Relaxed point defects in Hf5TiC5 (C2/m)

Each is one defect in a periodic cell, named by the atoms that it adds and removes. Nearby atoms may have rearranged, and its site needn't be the most stable one. Unless it was free, the lattice is the bulk crystal's, which may come from another functional.

One interstitial Ne atom (C30Hf30NeTi6), relaxed in r2SCAN with the lattice free:
67
Lattice="-3.0568 -6.8865 -6.2025 6.1136 0 12.4049 -10.2596 0 0.0053" pbc="T T T"
C -7.167 -4.608 -4.117
Hf -2.008 -4.607 -4.049
Ti -9.207 -4.604 -3.086
C -4.071 -4.608 -3.091
Hf -6.118 -4.594 -2.142
C -6.105 -2.31 -2.066
C -11.229 -4.62 -2.045
Hf -2.96 -4.612 -1.063
Hf -8.084 -2.303 -1.068
C -8.218 -4.626 -1.03
C -3.072 -2.311 -1.035
Hf -10.237 -4.303 0.013
Hf -5.108 -2.333 0.01
Hf -10.237 -0.016 0.013
C -1.998 -4.626 1.05
Hf -7.256 -4.612 1.083
C -7.143 -2.311 1.055
Hf -2.132 -2.303 1.088
Hf -7.241 -0.016 1.066
C -2.011 -0.016 1.06
C 1.013 -4.62 2.065
C -4.11 -2.31 2.086
C -9.243 -0.016 2.06
Hf -4.094 -0.016 2.126
Hf -4.098 -4.593 2.162
Hf 1.049 -2.311 2.153
C -6.145 -4.608 3.111
Ti -1.009 -4.604 3.106
Ti -6.15 -2.314 3.116
C -1.014 -2.31 3.112
C -6.15 -0.016 3.13
Ti -1.027 -0.016 3.089
Hf -8.261 -0.016 3.956
Hf -8.208 -4.607 4.069
C -3.049 -4.608 4.137
Hf -3.061 -2.324 4.061
C -3.024 -0.016 4.123
C -8.172 -2.297 4.158
Hf -5.027 -4.615 5.134
Hf 0.097 -2.306 5.139
Hf -4.929 -0.016 5.072
C -0.015 -4.607 5.167
C -5.161 -2.292 5.173
C 0.007 -0.016 5.182
Hf -2.051 -4.585 6.213
Hf -7.181 -2.613 6.215
Ne -7.181 -0.013 6.215
Hf -2.051 -0.016 6.213
C -4.109 -0.016 7.243
C -4.087 -4.606 7.258
Hf 0.925 -4.615 7.291
Hf -4.199 -2.306 7.286
C 1.059 -2.292 7.252
Hf 0.827 -0.016 7.353
C 4.07 -2.297 8.267
C -1.077 -0.016 8.302
Hf -1.041 -2.325 8.364
Hf 4.16 -0.016 8.469
C -3.088 -2.31 9.313
Ti 2.048 -2.314 9.309
Ti -3.075 -0.016 9.336
C 2.048 -0.016 9.295
Hf -5.151 -2.311 10.272
Hf -0.008 -0.016 10.299
C -5.119 -0.016 10.371
C -2.09 -0.016 11.365
Hf 3.139 -0.016 11.359
